Relaxed surfaces of KHf2V3O12 (R-3c)

Miller indices refer to the conventional cell with roughly a = 9.2 Å, c = 24.4 Å. A slab's termination, or an adsorbate's site, needn't be the most stable one. Unless it was free, the lattice is the bulk crystal's, which may come from another functional.

A (01-12) slab (8 Hf, 4 K, 48 O and 12 V atoms), relaxed in r2SCAN:
72
Lattice="9.2353 0 0 0 9.747 0 0 0 28.9504" pbc="T T F"
O 5.397 2.213 7.822
O 8.342 7.138 7.793
K 9.093 9.56 8.339
O 7.829 2.064 9.112
V 6.08 1.743 9.173
V 7.771 6.6 9.198
O 6.066 6.921 9.277
O 5.814 0.009 9.376
O 8.126 4.906 9.405
O 1.141 1.641 9.94
Hf 9.107 3.313 10.042
O 1.605 4.43 10.024
O 3.42 6.596 9.972
Hf 4.753 8.195 10.046
O 3.033 9.371 9.966
O 8.549 7.565 10.449
O 5.404 2.616 10.532
V 2.573 5.493 10.943
V 2.084 0.638 10.952
O 8.649 3.326 11.944
O 3.664 4.59 11.923
O 1.021 9.43 11.902
O 3.04 1.601 11.975
O 1.579 6.418 11.985
O 5.147 8.263 11.962
Hf 4.654 2.829 12.344
Hf 0.002 7.673 12.335
O 8.157 5.976 12.932
O 5.708 1.109 13.01
O 7.664 8.887 13.044
O 6.195 4.034 13.093
V 7.871 4.321 13.157
V 5.99 9.201 13.175
O 3.85 3.063 14.311
O 0.799 7.958 14.284
K 4.58 5.892 14.431
K 9.197 0.974 14.519
O 8.468 3.804 14.639
O 5.417 8.656 14.666
V 3.254 2.545 15.793
V 1.373 7.412 15.775
O 1.577 2.832 15.857
O 1.09 5.758 15.941
O 3.046 7.726 15.906
O 3.539 0.89 16.019
Hf 0.036 4.038 16.606
Hf 4.619 8.941 16.615
O 6.197 0.449 16.965
O 8.282 2.276 17.028
O 4.032 3.541 17.007
O 7.658 5.266 16.975
O 5.639 7.184 17.048
O 0.529 8.351 16.988
V 7.191 1.374 18.007
V 6.701 6.229 17.998
O 0.787 4.251 18.418
O 3.931 9.048 18.502
O 6.222 2.437 18.926
Hf 4.49 3.554 18.909
Hf 0.135 8.419 18.905
O 8.037 0.271 18.978
O 5.759 5.226 19.011
O 7.651 7.242 18.985
O 3.509 1.961 19.545
O 1.196 6.858 19.575
O 1.448 9.693 19.673
V 3.153 0.266 19.753
O 3.211 4.802 19.838
V 1.463 5.124 19.778
K 4.476 7.053 20.611
O 0.779 4.654 21.128
O 3.724 9.475 21.158

A (10-14) slab (12 Hf, 6 K, 72 O and 18 V atoms), relaxed in r2SCAN:
108
Lattice="9.2353 0 0 0 13.4274 0 0 0 29.5343" pbc="T T F"
O 4.386 0.7 7.519
O 4.183 3.757 7.503
O 4.849 7.414 7.519
O 5.052 10.47 7.503
O 2.087 2.045 8.035
O 7.149 8.758 8.035
V 3.668 2.191 8.214
Hf 4.693 5.549 8.198
V 5.567 8.905 8.214
Hf 4.543 12.263 8.198
O 6.379 5.201 9.017
O 2.856 11.915 9.017
O 8.261 3.104 9.078
O 0.974 9.818 9.078
O 3.424 5.84 9.628
O 5.812 12.553 9.628
K 0.414 0.985 9.87
O 3.954 2.233 9.928
K 8.822 7.699 9.87
O 5.281 8.947 9.928
V 7.38 4.082 10.003
V 1.855 10.795 10.003
O 8.403 5.111 10.931
O 0.832 11.825 10.931
O 6.408 3.124 11.043
O 2.827 9.837 11.043
V 3.264 5.867 11.366
V 5.971 12.581 11.366
O 1.638 5.974 11.726
O 7.597 12.688 11.726
Hf 4.658 2.514 11.848
Hf 4.578 9.227 11.848
O 5.171 0.507 12.016
O 3.933 4.45 11.991
O 4.065 7.22 12.016
O 5.302 11.163 11.991
O 0.601 0.543 12.718
O 0.583 3.302 12.65
O 8.634 7.256 12.718
O 8.653 10.016 12.65
Hf 9.208 5.27 12.793
Hf 0.027 11.984 12.793
O 2.979 1.909 12.933
O 6.256 8.623 12.933
V 1.327 1.944 13.358
V 7.908 8.658 13.358
O 5.558 2.776 13.738
O 3.677 9.49 13.738
O 7.521 4.773 13.846
O 1.714 11.487 13.846
O 1.149 5.49 14.485
O 8.086 12.204 14.485
K 4.618 0.362 14.767
V 6.541 3.719 14.767
K 4.618 7.075 14.767
V 2.694 10.432 14.767
O 1.149 1.947 15.049
O 8.086 8.66 15.049
O 7.521 2.664 15.688
O 1.714 9.378 15.688
O 5.558 4.661 15.796
O 3.677 11.375 15.796
V 1.327 5.493 16.176
V 7.908 12.207 16.176
O 2.979 5.528 16.602
O 6.256 12.242 16.602
Hf 9.208 2.167 16.741
Hf 0.027 8.881 16.741
O 8.634 0.181 16.816
O 0.601 6.894 16.816
O 0.583 4.135 16.884
O 8.653 10.848 16.884
O 4.065 0.217 17.518
O 3.933 2.987 17.543
O 5.171 6.93 17.518
O 5.302 9.701 17.543
Hf 4.658 4.923 17.686
Hf 4.578 11.637 17.686
O 1.638 1.463 17.808
O 7.597 8.176 17.808
V 3.264 1.57 18.169
V 5.971 8.284 18.169
O 6.408 4.313 18.491
O 2.827 11.027 18.491
O 8.403 2.326 18.604
O 0.832 9.04 18.604
V 7.38 3.355 19.531
V 1.855 10.069 19.531
O 3.954 5.204 19.606
O 5.281 11.918 19.606
K 0.414 6.452 19.664
K 8.822 13.165 19.664
O 3.424 1.597 19.906
O 5.812 8.311 19.906
O 6.379 2.236 20.517
O 8.261 4.333 20.456
O 2.856 8.95 20.517
O 0.974 11.046 20.456
Hf 4.693 1.888 21.336
V 3.668 5.246 21.321
Hf 4.543 8.602 21.336
V 5.567 11.96 21.321
O 2.087 5.392 21.5
O 7.149 12.106 21.5
O 4.849 0.023 22.016
O 4.183 3.68 22.031
O 4.386 6.737 22.016
O 5.052 10.394 22.031
